Relaxed crystal structures

Tl2HgHfS4 (I-42m), relaxed in r2SCAN+rVV10:
{"group": "I-42m", "cell": {"a": 7.888, "c": 6.474}, "sites": [["Tl", "4c", 0, 0.5, 0], ["Hg", "2a", 0, 0, 0], ["Hf", "2b", 0, 0, 0.5], ["S", "8i", 0.1709, 0.1709, 0.2739]]}

Tl2HgTiSe4 (I-42m), relaxed in r2SCAN+rVV10:
{"group": "I-42m", "cell": {"a": 8.127, "c": 6.498}, "sites": [["Tl", "4c", 0, 0.5, 0], ["Hg", "2a", 0, 0, 0], ["Ti", "2b", 0, 0, 0.5], ["Se", "8i", 0.1708, 0.1708, 0.2848]]}

Tl2HgHfSe4 (I-42m), relaxed in r2SCAN+rVV10:
{"group": "I-42m", "cell": {"a": 8.171, "c": 6.635}, "sites": [["Tl", "4c", 0, 0.5, 0], ["Hg", "2a", 0, 0, 0], ["Hf", "2b", 0, 0, 0.5], ["Se", "8i", 0.175, 0.175, 0.2718]]}

Tl2HgGeO4 (I-42m), relaxed in r2SCAN+rVV10:
{"group": "I-42m", "cell": {"a": 6.689, "c": 6.009}, "sites": [["Tl", "4c", 0, 0.5, 0], ["Hg", "2a", 0, 0, 0], ["Ge", "2b", 0, 0, 0.5], ["O", "8i", 0.1442, 0.1442, 0.3103]]}

Tl2HgTiSe4 (P2/m), relaxed in r2SCAN+rVV10:
{"group": "P2/m", "cell": {"a": 7.191, "b": 3.85, "c": 7.724, "beta": 108.52}, "sites": [["Ti", "1a", 0, 0, 0], ["Hg", "1e", 0.5, 0.5, 0], ["Tl", "1f", 0, 0.5, 0.5], ["Tl", "1g", 0.5, 0, 0.5], ["Se", "2m", 0.7551, 0, 0.1908], ["Se", "2n", 0.1993, 0.5, 0.2023]]}

Tl2HgTiSe4 (Fddd), relaxed in r2SCAN+rVV10:
{"group": "Fddd", "origin": 1, "cell": {"a": 6.114, "b": 13.426, "c": 22.712}, "sites": [["Hg", "8a", 0, 0, 0], ["Ti", "8b", 0, 0, 0.5], ["Tl", "16g", 0, 0, 0.3195], ["Se", "32h", 0.2875, 0.1072, 0.0618]]}
